Relaxed structures: AuTlS2

In AuTlS2, one Tl atom in 8 was replaced by Si, Ga or Sn. All runs used one cell of 32 atoms, in which the atoms and the lattice relaxed.

Si substituting for Tl in AuTlS2 (P4/mbm), 1 in 8, relaxed in r2SCAN:
{"group": "I4/m", "cell": {"a": 10.542, "c": 13.961}, "sites": [["Au", "8f", 0.25, 0.25, 0.25], ["Au", "8h", 0.2374, 0.7436, 0], ["S", "16i", 0.0948, 0.2537, 0.3737], ["S", "16i", 0.1005, 0.2259, 0.1196], ["Si", "2a", 0, 0, 0], ["Tl", "2b", 0, 0, 0.5], ["Tl", "4c", 0, 0.5, 0], ["Tl", "4d", 0, 0.5, 0.25], ["Tl", "4e", 0, 0, 0.2572]]}

Si substituting for Tl in AuTlS2 (P4/mbm), 1 in 8, relaxed in PBEsol:
{"group": "I4/m", "cell": {"a": 10.29, "c": 13.881}, "sites": [["Au", "8f", 0.25, 0.25, 0.25], ["Au", "8h", 0.237, 0.7413, 0], ["S", "16i", 0.0905, 0.253, 0.3729], ["S", "16i", 0.0986, 0.2232, 0.1186], ["Si", "2a", 0, 0, 0], ["Tl", "2b", 0, 0, 0.5], ["Tl", "4c", 0, 0.5, 0], ["Tl", "4d", 0, 0.5, 0.25], ["Tl", "4e", 0, 0, 0.2577]]}

Ga substituting for Tl in AuTlS2 (P4/mbm), 1 in 8, relaxed in r2SCAN:
{"group": "I4/m", "cell": {"a": 10.676, "c": 13.98}, "sites": [["Au", "8f", 0.25, 0.25, 0.25], ["Au", "8h", 0.2455, 0.7493, 0], ["Ga", "2a", 0, 0, 0], ["S", "16i", 0.1005, 0.2515, 0.3748], ["S", "16i", 0.1011, 0.2437, 0.1243], ["Tl", "2b", 0, 0, 0.5], ["Tl", "4c", 0, 0.5, 0], ["Tl", "4d", 0, 0.5, 0.25], ["Tl", "4e", 0, 0, 0.2471]]}

Ga substituting for Tl in AuTlS2 (P4/mbm), 1 in 8, relaxed in PBEsol:
{"group": "I4/m", "cell": {"a": 10.41, "c": 13.914}, "sites": [["Au", "8f", 0.25, 0.25, 0.25], ["Au", "8h", 0.2445, 0.7491, 0], ["Ga", "2a", 0, 0, 0], ["S", "16i", 0.0972, 0.2515, 0.3747], ["S", "16i", 0.098, 0.2422, 0.1242], ["Tl", "2b", 0, 0, 0.5], ["Tl", "4c", 0, 0.5, 0], ["Tl", "4d", 0, 0.5, 0.25], ["Tl", "4e", 0, 0, 0.2476]]}

Sn substituting for Tl in AuTlS2 (P4/mbm), 1 in 8, relaxed in r2SCAN:
{"group": "I4/m", "cell": {"a": 10.594, "c": 14.011}, "sites": [["Au", "8f", 0.25, 0.25, 0.25], ["Au", "8h", 0.2423, 0.745, 0], ["S", "16i", 0.0964, 0.2524, 0.3743], ["S", "16i", 0.1009, 0.2342, 0.1208], ["Sn", "2a", 0, 0, 0], ["Tl", "2b", 0, 0, 0.5], ["Tl", "4c", 0, 0.5, 0], ["Tl", "4d", 0, 0.5, 0.25], ["Tl", "4e", 0, 0, 0.2595]]}

Sn substituting for Tl in AuTlS2 (P4/mbm), 1 in 8, relaxed in PBEsol:
{"group": "I4/m", "cell": {"a": 10.355, "c": 13.937}, "sites": [["Au", "8f", 0.25, 0.25, 0.25], ["Au", "8h", 0.243, 0.744, 0], ["S", "16i", 0.0931, 0.2517, 0.374], ["S", "16i", 0.0986, 0.2346, 0.1205], ["Sn", "2a", 0, 0, 0], ["Tl", "2b", 0, 0, 0.5], ["Tl", "4c", 0, 0.5, 0], ["Tl", "4d", 0, 0.5, 0.25], ["Tl", "4e", 0, 0, 0.2589]]}
